Relaxed structures from a DFT study of C on Si's site near the interface of SiO2 on the polar faces of 4H-SiC

They can include metastable forms and reference structures, such as a clean host or a free molecule. Learned potentials proposed many of the starting structures, and made any amorphous part.

A periodic cell (C92H8O63Si119), relaxed in r2SCAN:
282
Lattice="11.0972 0 0 -0.4268 11.089 0 -0.8096 0.6209 25.9901" pbc="T T T"
C 4.057 4.631 0.512
C 3.169 7.619 0.631
C 7.947 1.045 0.746
C 4.928 1.62 0.654
C 6.157 6.858 0.707
C 8.272 9.027 0.705
C 10.843 0.111 0.764
C 1.878 2.381 0.759
C 10.005 3.056 0.797
C 7.003 3.909 0.836
C 0.985 5.305 0.768
C 9.188 6.068 0.822
C 0.181 8.287 0.801
C 5.293 9.777 0.832
C 2.312 10.556 0.759
Si 3.62 2.89 1.234
Si 2.791 5.859 1.217
Si 5.698 5.158 1.345
Si 1.893 8.814 1.342
Si 7.023 10.312 1.279
Si 1.453 0.659 1.378
Si 6.582 2.179 1.362
Si 0.603 3.581 1.391
Si 8.725 4.324 1.402
Si -0.219 6.586 1.444
Si 7.854 7.319 1.352
Si 4.864 8.033 1.381
Si 9.98 9.498 1.376
Si 4.028 11.025 1.369
Si 9.624 1.365 1.497
C 6.574 2.175 3.245
C 3.615 2.88 3.161
C 2.938 5.891 3.217
C 7.89 7.318 3.233
C 1.901 8.803 3.229
C 7.01 10.294 3.198
C 4.036 10.995 3.246
C 1.464 0.666 3.258
C 9.593 1.39 3.332
C 0.633 3.63 3.266
C 8.707 4.37 3.271
C 5.583 5.246 3.269
C -0.182 6.566 3.293
C 4.832 7.871 3.286
C 9.998 9.52 3.257
Si 2.381 4.14 3.834
C 4.457 6.336 3.823
Si 6.572 8.523 3.845
Si 6.158 0.429 3.865
Si 3.184 1.157 3.858
Si 0.213 1.901 3.92
Si 8.286 2.639 3.892
Si 5.275 3.424 3.854
Si 10.441 4.851 3.895
Si 7.396 5.621 3.865
Si 1.549 7.072 3.865
Si 9.6 7.801 3.889
Si 3.604 9.247 3.874
Si 0.616 10.024 3.879
Si 8.716 10.742 3.899
C 4.455 6.337 5.535
C 5.305 3.374 5.745
C 2.343 4.114 5.736
C 7.444 5.598 5.747
C 6.594 8.56 5.735
C 6.166 0.413 5.754
C 3.182 1.166 5.759
C 0.198 1.895 5.792
C 8.293 2.631 5.771
C 10.443 4.849 5.77
C 1.493 7.076 5.75
C 9.587 7.805 5.769
C 3.602 9.298 5.76
C 0.62 10.027 5.773
C 8.722 10.752 5.778
Si 5.717 5.119 6.31
Si 2.779 5.844 6.328
Si 4.88 8.046 6.318
Si 1.479 0.666 6.403
Si 9.576 1.394 6.385
Si 6.581 2.135 6.375
Si 3.61 2.886 6.39
Si 0.639 3.626 6.379
Si 8.726 4.361 6.371
Si -0.214 6.577 6.371
Si 7.867 7.326 6.365
Si 1.905 8.796 6.394
Si 10.009 9.53 6.399
Si 7.013 10.274 6.392
Si 4.034 11.02 6.388
C 8.729 4.359 8.246
C 5.714 5.12 8.21
C 2.773 5.844 8.245
C -0.212 6.582 8.245
C 7.864 7.332 8.238
C 4.882 8.047 8.232
C 1.477 0.669 8.292
C 9.575 1.391 8.257
C 6.578 2.127 8.257
C 3.611 2.881 8.285
C 0.643 3.628 8.256
C 1.905 8.797 8.28
C 10.01 9.535 8.282
C 7.012 10.278 8.283
C 4.032 11.017 8.283
Si 6.985 3.864 8.823
Si 9.163 6.114 8.828
Si 7.871 0.918 8.914
Si 4.881 1.649 8.938
Si 1.908 2.4 8.925
Si 10.037 3.107 8.851
Si 4.033 4.61 8.904
Si 1.06 5.348 8.896
Si 6.161 6.829 8.876
Si 3.19 7.562 8.903
Si 0.197 8.301 8.903
Si 8.295 9.046 8.904
Si 5.305 9.774 8.906
Si 2.329 10.522 8.917
Si -0.666 11.266 8.91
C 10.048 3.096 10.712
C 6.979 3.853 10.678
C 9.161 6.12 10.676
C 7.875 0.923 10.825
C 1.905 2.409 10.831
C 4.036 4.61 10.816
C 1.055 5.344 10.811
C 6.163 6.829 10.777
C 3.192 7.566 10.814
C 0.192 8.296 10.793
C 8.294 9.045 10.799
C 5.306 9.778 10.816
C 2.324 10.524 10.805
C -0.67 11.274 10.802
C 4.878 1.649 10.866
Si 8.728 4.355 11.103
Si 1.47 0.675 11.414
Si 6.602 2.166 11.449
Si 5.768 5.094 11.388
Si -0.257 6.561 11.398
Si 7.879 7.299 11.39
Si 1.896 8.798 11.42
Si 10.011 9.543 11.402
Si 7.016 10.278 11.441
Si 9.584 1.426 11.456
Si 3.599 2.901 11.499
Si 0.603 3.623 11.456
Si 2.764 5.843 11.453
Si 4.899 8.058 11.461
Si 4.02 10.995 11.478
C 8.733 4.338 12.829
C 1.474 0.676 13.271
C 5.812 5.08 13.271
C -0.287 6.532 13.301
C 7.897 7.27 13.288
C 1.877 8.795 13.297
C 10.014 9.558 13.272
C 7.017 10.279 13.331
C 9.581 1.452 13.436
C 6.616 2.177 13.383
C 0.562 3.626 13.413
C 2.781 5.858 13.362
C 4.916 8.053 13.407
C 4.018 10.979 13.402
C 3.58 2.92 13.463
Si 7.632 5.438 13.804
Si 8.351 2.878 13.888
Si 10.191 4.792 13.856
Si 4.551 6.297 13.927
Si 1.418 7.072 13.901
Si 9.593 7.814 13.854
Si 0.616 10.044 13.893
Si 8.726 10.777 13.937
Si 6.166 0.428 13.968
Si 3.162 1.146 13.966
Si 0.223 1.874 13.999
Si 5.345 3.412 13.965
Si 2.244 4.195 14.047
Si 6.659 8.526 13.969
Si 3.554 9.214 14.037
C 8.715 4.408 15.154
H 1.258 7.145 15.349
O 9.534 7.946 15.486
O 0.671 10.212 15.541
O 6.056 0.438 15.585
O 2.958 1.028 15.599
O 5.509 3.622 15.599
O 4.789 6.161 15.558
O 6.984 8.565 15.604
O 8.73 10.521 15.57
O 0.429 1.661 15.662
O 1.992 4.479 15.666
O 3.326 8.94 15.656
Si 8.483 9.009 16.139
Si 1.532 0.546 16.229
H 8.696 4.45 16.241
Si 5.184 4.911 16.526
Si 6.217 0.746 17.149
H 10.393 1.744 17.105
Si 2.397 5.129 17.105
O 2.441 6.745 17.102
Si 3.078 8.242 17.117
O 7.441 1.785 17.324
O 3.879 4.565 17.416
O 6.275 5.28 17.656
O 8.754 8.959 17.706
O 4.878 1.447 17.752
O 4.541 8.174 17.79
O 1.225 11.505 17.83
O 6.079 10.401 17.864
O 10.006 1.52 17.963
O 2.09 9.104 18.069
O 1.499 4.577 18.334
Si 8.599 2.15 18.393
O 8.724 3.772 18.522
Si 5.578 9.063 18.637
O 8.953 6.48 18.703
Si 8.392 7.986 18.942
Si 1.479 10.325 18.943
O 6.779 8.062 19.047
Si 4.555 2.211 19.15
O 2.992 2.597 19.286
Si 5.882 5.036 19.252
O 5.49 3.479 19.411
Si 8.702 5.076 19.487
O 0.063 10.019 19.649
Si 1.881 3.7 19.659
H 4.829 5.93 19.724
O 8.15 1.454 19.786
O 4.854 9.552 19.982
O 7.226 5.23 20.136
O 0.525 2.996 20.202
O 2.506 10.667 20.171
O 4.97 1.161 20.299
O 9.047 8.589 20.277
O 9.799 4.868 20.65
Si 4.059 10.762 20.675
Si 10.091 9.694 20.818
O 2.436 4.649 20.882
Si 8.664 1.166 21.286
Si -0.518 3.603 21.301
O 9.251 10.987 21.313
O 9.52 2.475 21.735
O 1.063 6.702 21.753
O -0.228 9.028 22.074
O 7.349 0.925 22.222
Si 1.656 5.249 22.178
O 4.52 10.66 22.227
O 0.411 4.222 22.5
Si 0.208 7.643 22.757
Si 5.617 11.517 23.075
O 9.989 6.795 23.216
O 2.538 5.508 23.512
O 5.212 1.566 23.832
O 1.155 7.926 24.044
O 8.86 4.471 24.118
O 4.113 3.699 24.243
O 9.752 2.034 24.327
O 5.082 5.987 24.32
O 3.943 8.184 24.275
O 6.682 8.24 24.292
O 2.394 10.12 24.346
O 8.702 10.378 24.336
O 6.148 10.649 24.32
O -0.005 11.24 24.336
O 2.615 1.587 24.372
Si 9.625 5.884 24.494
Si 3.68 5.177 24.617
Si 4.072 2.199 24.758
Si 5.323 7.51 24.831
Si 2.449 8.562 24.774
Si 7.312 9.671 24.843
Si 1.495 11.32 24.907
Si 9.627 11.627 24.891
Si 8.793 3.13 25.058
O 7.428 2.161 25.336
O -0.052 5.687 25.312
O 8.577 6.772 25.367
H 0.985 3.014 25.654
H 6.19 4.558 25.73
H -0.65 8.858 25.696
H 4.44 10.354 25.729

A periodic cell (C92H8O63Si119, charge +1, net moment 1 μB), relaxed in r2SCAN:
282
Lattice="11.0972 0 0 -0.4268 11.089 0 -0.8096 0.6209 25.9901" pbc="T T T"
C 4.054 4.64 0.499
C 4.926 1.651 0.645
C 3.176 7.635 0.633
C 7.954 1.077 0.734
C 6.154 6.874 0.711
C 8.273 9.043 0.701
C 10.843 0.125 0.763
C 1.874 2.392 0.758
C 10.003 3.078 0.797
C 0.993 5.321 0.777
C 9.193 6.085 0.826
C 0.185 8.3 0.802
C 5.306 9.848 0.756
C 2.313 10.57 0.757
C 6.994 3.938 0.852
Si 3.615 2.902 1.222
Si 2.808 5.866 1.204
Si 5.672 5.175 1.339
Si 7.856 7.335 1.347
Si 4.882 8.109 1.304
Si 1.896 8.828 1.338
Si 7.035 10.347 1.253
Si 1.451 0.668 1.374
Si 6.581 2.2 1.353
Si 0.601 3.594 1.386
Si 8.723 4.345 1.405
Si -0.213 6.602 1.448
Si 9.981 9.51 1.371
Si 4.029 11.058 1.351
Si 9.63 1.385 1.492
C 6.582 2.185 3.24
C 3.606 2.895 3.16
C 7.884 7.325 3.232
C 4.931 8.26 3.151
C 1.912 8.805 3.228
C 7.043 10.348 3.178
C 4.032 11.057 3.232
C 1.46 0.67 3.257
C 9.599 1.41 3.328
C 0.62 3.633 3.266
C 8.696 4.388 3.277
C 5.534 5.242 3.294
C 2.975 5.871 3.256
C -0.165 6.571 3.299
C 10 9.525 3.255
Si 6.624 8.594 3.831
Si 6.165 0.443 3.862
Si 3.17 1.173 3.858
Si 0.208 1.902 3.924
Si 8.291 2.651 3.897
Si 5.269 3.367 3.871
Si 2.345 4.095 3.859
Si 10.435 4.861 3.903
Si 7.389 5.634 3.89
Si 1.558 7.081 3.894
Si 9.605 7.805 3.892
Si 3.592 9.328 3.863
Si 0.614 10.025 3.881
Si 8.734 10.767 3.896
C 4.353 5.964 3.954
C 4.426 6.244 5.489
C 6.165 0.407 5.749
C 5.303 3.356 5.748
C 2.329 4.098 5.744
C 6.592 8.553 5.718
C 3.598 9.291 5.744
C 3.178 1.161 5.757
C 0.192 1.89 5.795
C 8.291 2.629 5.772
C 10.439 4.847 5.775
C 7.441 5.595 5.759
C 1.488 7.075 5.766
C 9.584 7.803 5.769
C 0.618 10.024 5.772
C 8.719 10.749 5.774
Si 5.735 5.088 6.334
Si 4.878 8.041 6.288
Si 1.473 0.661 6.41
Si 9.571 1.388 6.392
Si 6.587 2.121 6.386
Si 3.604 2.873 6.407
Si 0.623 3.615 6.394
Si 8.727 4.355 6.382
Si 2.741 5.826 6.357
Si -0.225 6.575 6.384
Si 7.867 7.326 6.372
Si 1.9 8.798 6.402
Si 10.006 9.528 6.404
Si 7.011 10.27 6.396
Si 4.035 11.016 6.393
C 5.709 5.109 8.214
C 7.859 7.328 8.238
C 4.874 8.026 8.202
C 1.473 0.663 8.293
C 9.57 1.384 8.259
C 6.575 2.118 8.259
C 3.607 2.873 8.291
C 0.636 3.62 8.263
C 8.725 4.353 8.25
C 2.766 5.833 8.252
C -0.217 6.577 8.251
C 1.902 8.793 8.281
C 10.006 9.53 8.282
C 7.008 10.269 8.28
C 4.028 11.009 8.28
Si 6.985 3.852 8.833
Si 9.158 6.108 8.836
Si 7.868 0.909 8.923
Si 4.879 1.639 8.947
Si 1.901 2.392 8.936
Si 10.031 3.099 8.862
Si 4.027 4.598 8.916
Si 1.049 5.34 8.909
Si 6.158 6.821 8.877
Si 3.183 7.555 8.905
Si 0.192 8.297 8.911
Si 8.293 9.04 8.911
Si 5.301 9.763 8.9
Si 2.325 10.517 8.923
Si -0.671 11.26 8.917
C 10.044 3.089 10.717
C 6.975 3.845 10.681
C 9.156 6.114 10.68
C 7.871 0.915 10.827
C 1.901 2.402 10.834
C 4.032 4.602 10.818
C 1.049 5.338 10.816
C 6.158 6.823 10.773
C 3.189 7.559 10.81
C 0.188 8.29 10.795
C 8.291 9.039 10.799
C 5.302 9.767 10.808
C 2.321 10.518 10.805
C -0.675 11.268 10.804
C 4.874 1.641 10.868
Si 8.724 4.349 11.111
Si 1.466 0.668 11.42
Si 5.764 5.088 11.394
Si -0.262 6.556 11.406
Si 7.874 7.293 11.395
Si 1.892 8.792 11.425
Si 10.008 9.537 11.408
Si 7.012 10.27 11.443
Si 9.58 1.419 11.465
Si 6.599 2.158 11.457
Si 3.595 2.894 11.507
Si 0.598 3.616 11.465
Si 2.76 5.838 11.459
Si 4.895 8.05 11.465
Si 4.017 10.986 11.481
C 8.729 4.331 12.833
C 1.471 0.67 13.272
C 5.808 5.075 13.271
C -0.292 6.527 13.305
C 7.892 7.264 13.289
C 1.873 8.789 13.297
C 10.01 9.552 13.274
C 7.012 10.272 13.33
C 9.577 1.446 13.438
C 6.613 2.171 13.386
C 0.558 3.62 13.415
C 2.777 5.853 13.362
C 4.912 8.047 13.405
C 4.016 10.971 13.401
C 3.577 2.914 13.464
Si 7.628 5.432 13.809
Si 8.348 2.873 13.894
Si 10.187 4.787 13.862
Si 4.548 6.292 13.931
Si 1.415 7.066 13.906
Si 9.588 7.809 13.86
Si 0.613 10.038 13.897
Si 8.721 10.771 13.94
Si 6.162 0.421 13.972
Si 3.159 1.139 13.968
Si 0.22 1.867 14.003
Si 5.341 3.407 13.97
Si 6.654 8.52 13.973
Si 3.551 9.208 14.04
Si 2.24 4.189 14.052
C 8.71 4.402 15.159
H 1.256 7.14 15.353
O 9.527 7.942 15.489
O 0.668 10.208 15.542
O 6.052 0.432 15.586
O 2.958 1.02 15.598
O 5.506 3.62 15.6
O 4.787 6.158 15.558
O 6.979 8.561 15.604
O 8.724 10.516 15.57
O 0.429 1.657 15.661
O 1.988 4.477 15.666
O 3.324 8.934 15.655
Si 8.478 9.006 16.144
Si 1.531 0.542 16.232
H 8.691 4.444 16.244
Si 5.181 4.908 16.53
H 10.4 1.752 17.106
Si 2.393 5.127 17.107
O 2.438 6.743 17.101
Si 3.077 8.239 17.12
Si 6.218 0.744 17.151
O 7.444 1.783 17.316
O 3.874 4.561 17.415
O 6.273 5.278 17.656
O 8.751 8.963 17.71
O 4.88 1.45 17.751
O 4.54 8.173 17.79
O 1.227 11.506 17.831
O 6.078 10.401 17.868
O 10.01 1.524 17.962
O 2.088 9.104 18.069
O 1.494 4.573 18.332
Si 8.601 2.157 18.384
O 8.725 3.779 18.51
Si 5.577 9.062 18.64
O 8.954 6.485 18.701
Si 8.39 7.988 18.946
Si 1.477 10.325 18.943
Si 4.556 2.213 19.15
O 6.778 8.062 19.052
O 2.992 2.595 19.287
Si 5.884 5.037 19.255
O 5.489 3.481 19.415
Si 8.704 5.079 19.48
O 0.059 10.023 19.645
Si 1.881 3.696 19.656
H 4.832 5.933 19.727
O 8.151 1.467 19.781
O 4.851 9.55 19.985
O 7.23 5.23 20.135
O 0.528 2.993 20.208
O 2.502 10.666 20.174
O 4.97 1.161 20.299
O 9.046 8.591 20.282
O 9.802 4.871 20.643
Si 4.056 10.762 20.67
Si 10.087 9.703 20.812
O 2.435 4.653 20.877
Si 8.666 1.177 21.277
Si -0.518 3.608 21.297
O 9.248 10.995 21.312
O 9.521 2.482 21.742
O 1.066 6.716 21.744
O -0.226 9.046 22.075
O 7.349 0.94 22.216
Si 1.652 5.259 22.164
O 4.515 10.665 22.227
O 0.408 4.237 22.499
Si 0.212 7.658 22.744
Si 5.62 11.523 23.059
O 9.998 6.811 23.22
O 2.536 5.524 23.502
O 5.218 1.563 23.842
O 1.158 7.933 24.04
O 8.869 4.495 24.121
O 4.119 3.71 24.228
O 9.753 2.05 24.334
O 5.088 5.994 24.32
O 3.948 8.194 24.283
O 6.693 8.24 24.301
O 2.396 10.13 24.348
O 8.714 10.385 24.338
O 6.163 10.652 24.301
O -0.003 11.255 24.335
O 2.616 1.601 24.373
Si 9.641 5.902 24.494
Si 3.68 5.186 24.593
Si 4.076 2.212 24.744
Si 5.329 7.515 24.825
Si 2.448 8.57 24.761
Si 7.321 9.678 24.833
Si 1.497 11.332 24.9
Si 9.629 11.641 24.885
Si 8.795 3.153 25.051
O 7.421 2.201 25.331
O -0.037 5.7 25.322
O 8.599 6.792 25.376
H 0.979 3.024 25.653
H 6.177 4.596 25.745
H -0.646 8.866 25.697
H 4.466 10.483 25.653

A periodic cell (C92H8O63Si119, charge +1, net moment 1 μB), relaxed in r2SCAN:
282
Lattice="11.0972 0 0 -0.4268 11.089 0 -0.8096 0.6209 25.9901" pbc="T T T"
C 4.071 4.621 0.511
C 4.939 1.608 0.649
C 3.171 7.615 0.623
C 7.972 1.013 0.735
C 6.162 6.843 0.709
C 8.281 9.009 0.7
C 10.858 0.096 0.758
C 1.896 2.371 0.757
C 10.037 3.034 0.794
C 7.058 3.858 0.752
C 1.004 5.298 0.778
C 9.201 6.052 0.817
C 0.187 8.276 0.8
C 5.299 9.754 0.848
C 2.322 10.548 0.756
Si 3.635 2.88 1.228
Si 2.812 5.866 1.207
Si 6.607 2.149 1.333
Si 5.755 5.104 1.265
Si 7.863 7.304 1.345
Si 1.894 8.812 1.332
Si 7.035 10.287 1.279
Si 1.463 0.651 1.371
Si 0.628 3.57 1.391
Si 8.757 4.298 1.379
Si -0.211 6.577 1.44
Si 4.854 8.009 1.377
Si 9.986 9.487 1.369
Si 4.036 11.016 1.361
Si 9.643 1.346 1.492
C 5.856 4.98 3.127
C 6.609 2.118 3.223
C 3.63 2.887 3.159
C 7.884 7.302 3.229
C 1.897 8.807 3.228
C 7.012 10.259 3.201
C 4.039 11.006 3.243
C 1.471 0.664 3.255
C 9.61 1.373 3.329
C 0.668 3.631 3.27
C 8.763 4.338 3.254
C 2.963 5.932 3.255
C -0.19 6.562 3.292
C 4.79 7.854 3.311
C 9.999 9.512 3.254
Si 5.313 3.35 3.837
Si 7.467 5.585 3.849
Si 6.173 0.402 3.865
Si 3.18 1.166 3.861
Si 0.224 1.899 3.922
Si 8.307 2.619 3.886
Si 2.4 4.142 3.863
Si 10.467 4.838 3.896
Si 1.499 7.106 3.889
Si 9.591 7.802 3.893
Si 6.572 8.506 3.869
Si 3.569 9.301 3.89
Si 0.606 10.033 3.882
Si 8.719 10.731 3.902
C 4.19 6.592 3.957
C 4.387 6.402 5.494
C 5.3 3.379 5.726
C 2.34 4.118 5.75
C 7.435 5.602 5.728
C 6.589 8.564 5.746
C 6.164 0.416 5.752
C 3.178 1.174 5.758
C 0.197 1.897 5.792
C 8.292 2.63 5.763
C 10.439 4.85 5.769
C 1.474 7.087 5.758
C 9.578 7.808 5.769
C 3.591 9.316 5.762
C 0.615 10.031 5.773
C 8.72 10.753 5.779
Si 5.711 5.122 6.281
Si 4.879 8.085 6.345
Si 1.475 0.67 6.411
Si 9.575 1.395 6.388
Si 6.584 2.139 6.377
Si 3.608 2.888 6.398
Si 0.63 3.624 6.39
Si 8.721 4.358 6.372
Si 2.74 5.843 6.356
Si -0.232 6.578 6.383
Si 7.863 7.327 6.372
Si 1.894 8.807 6.41
Si 10.004 9.533 6.407
Si 7.014 10.283 6.402
Si 4.032 11.037 6.399
C 8.72 4.365 8.241
C 5.696 5.137 8.181
C -0.221 6.588 8.249
C 7.856 7.336 8.237
C 4.872 8.058 8.236
C 1.471 0.675 8.293
C 9.569 1.396 8.256
C 6.571 2.134 8.252
C 3.607 2.888 8.285
C 0.636 3.633 8.26
C 2.762 5.853 8.251
C 1.897 8.805 8.286
C 10.004 9.54 8.284
C 7.007 10.284 8.286
C 4.026 11.026 8.286
Si 6.976 3.873 8.815
Si 9.154 6.119 8.835
Si 7.866 0.926 8.921
Si 4.876 1.657 8.946
Si 1.901 2.405 8.932
Si 10.029 3.111 8.857
Si 4.024 4.615 8.907
Si 1.046 5.352 8.908
Si 6.154 6.838 8.877
Si 3.179 7.572 8.915
Si 0.188 8.307 8.913
Si 8.289 9.052 8.911
Si 5.3 9.787 8.917
Si 2.323 10.531 8.926
Si -0.673 11.272 8.917
C 10.04 3.102 10.713
C 6.968 3.863 10.669
C 9.153 6.126 10.677
C 7.868 0.931 10.825
C 1.898 2.416 10.832
C 4.029 4.618 10.812
C 1.047 5.351 10.814
C 6.155 6.835 10.773
C 3.184 7.573 10.816
C 0.184 8.302 10.796
C 8.287 9.052 10.8
C 5.299 9.786 10.819
C 2.318 10.531 10.808
C -0.678 11.281 10.803
C 4.871 1.656 10.867
Si 8.718 4.362 11.105
Si 1.462 0.682 11.42
Si 5.759 5.102 11.391
Si -0.266 6.567 11.405
Si 7.871 7.305 11.394
Si 1.888 8.805 11.428
Si 10.004 9.55 11.409
Si 7.01 10.286 11.446
Si 9.577 1.433 11.463
Si 6.595 2.174 11.452
Si 3.592 2.909 11.504
Si 0.594 3.629 11.463
Si 2.757 5.85 11.459
Si 4.892 8.065 11.467
Si 4.013 11.003 11.486
C 8.723 4.343 12.829
C 1.467 0.683 13.273
C 5.804 5.087 13.268
C -0.296 6.538 13.304
C 7.889 7.276 13.288
C 1.869 8.801 13.3
C 10.007 9.564 13.274
C 7.01 10.286 13.332
C 9.574 1.459 13.438
C 6.609 2.184 13.382
C 0.554 3.632 13.413
C 2.773 5.864 13.362
C 4.909 8.059 13.406
C 4.011 10.985 13.404
C 3.573 2.928 13.462
Si 7.624 5.444 13.806
Si 8.343 2.885 13.892
Si 10.182 4.798 13.858
Si 4.544 6.304 13.931
Si 1.411 7.077 13.906
Si 9.585 7.82 13.858
Si 0.609 10.051 13.898
Si 8.719 10.783 13.942
Si 6.16 0.435 13.971
Si 3.155 1.153 13.969
Si 0.216 1.88 14.005
Si 5.338 3.419 13.968
Si 6.652 8.533 13.973
Si 3.548 9.22 14.042
Si 2.236 4.201 14.051
C 8.706 4.415 15.155
H 1.251 7.15 15.353
O 9.525 7.952 15.488
O 0.665 10.22 15.543
O 6.051 0.447 15.586
O 2.952 1.036 15.6
O 5.503 3.63 15.598
O 4.785 6.167 15.558
O 6.977 8.571 15.604
O 8.723 10.526 15.572
O 0.424 1.668 15.664
O 1.983 4.485 15.665
O 3.322 8.943 15.657
Si 8.475 9.015 16.144
Si 1.527 0.554 16.234
H 8.687 4.458 16.241
Si 5.178 4.917 16.529
H 10.391 1.752 17.116
Si 2.389 5.134 17.107
O 2.433 6.75 17.1
Si 3.073 8.246 17.121
Si 6.214 0.748 17.153
O 7.437 1.788 17.325
O 3.871 4.568 17.413
O 6.27 5.285 17.656
O 8.748 8.964 17.71
O 4.875 1.446 17.756
O 4.535 8.178 17.793
O 1.222 11.513 17.834
O 6.077 10.401 17.861
O 10.002 1.518 17.97
O 2.084 9.111 18.068
O 1.492 4.578 18.334
Si 8.595 2.154 18.394
O 8.723 3.776 18.52
Si 5.575 9.066 18.639
O 8.95 6.486 18.703
Si 8.386 7.99 18.945
Si 1.475 10.331 18.944
O 6.774 8.063 19.049
Si 4.551 2.215 19.151
O 2.987 2.596 19.283
Si 5.879 5.041 19.254
O 5.484 3.485 19.41
Si 8.699 5.08 19.485
O 0.059 10.023 19.649
Si 1.877 3.697 19.655
H 4.827 5.936 19.727
O 8.144 1.46 19.79
O 4.854 9.56 19.985
O 7.224 5.232 20.137
O 0.521 2.996 20.205
O 2.502 10.671 20.174
O 4.966 1.169 20.307
O 9.04 8.595 20.28
O 9.796 4.873 20.65
Si 4.055 10.768 20.673
Si 10.086 9.7 20.814
O 2.436 4.646 20.879
Si 8.664 1.171 21.285
Si -0.523 3.607 21.298
O 9.254 10.995 21.318
O 9.514 2.482 21.742
O 1.072 6.71 21.746
O -0.232 9.033 22.074
O 7.354 0.92 22.232
Si 1.653 5.251 22.167
O 4.512 10.665 22.23
O 0.407 4.232 22.499
Si 0.212 7.649 22.744
Si 5.621 11.509 23.073
O 10.005 6.79 23.219
O 2.535 5.513 23.507
O 5.231 1.56 23.852
O 1.158 7.935 24.038
O 8.887 4.46 24.129
O 4.107 3.691 24.24
O 9.808 2.025 24.32
O 5.087 5.976 24.327
O 3.951 8.174 24.272
O 6.696 8.221 24.295
O 8.705 10.371 24.333
O 6.142 10.626 24.319
O 0.008 11.198 24.337
O 2.614 1.582 24.37
O 2.425 10.12 24.352
Si 9.65 5.876 24.491
Si 3.676 5.171 24.6
Si 4.074 2.19 24.75
Si 5.33 7.502 24.822
Si 2.457 8.559 24.757
Si 7.316 9.661 24.834
Si 1.507 11.309 24.899
Si 9.643 11.61 24.879
Si 8.835 3.107 25.049
O 7.489 2.104 25.328
O -0.028 5.688 25.322
O 8.6 6.766 25.366
H 6.281 4.468 25.647
H 1.001 3.007 25.652
H -0.644 8.846 25.694
H 4.446 10.324 25.744
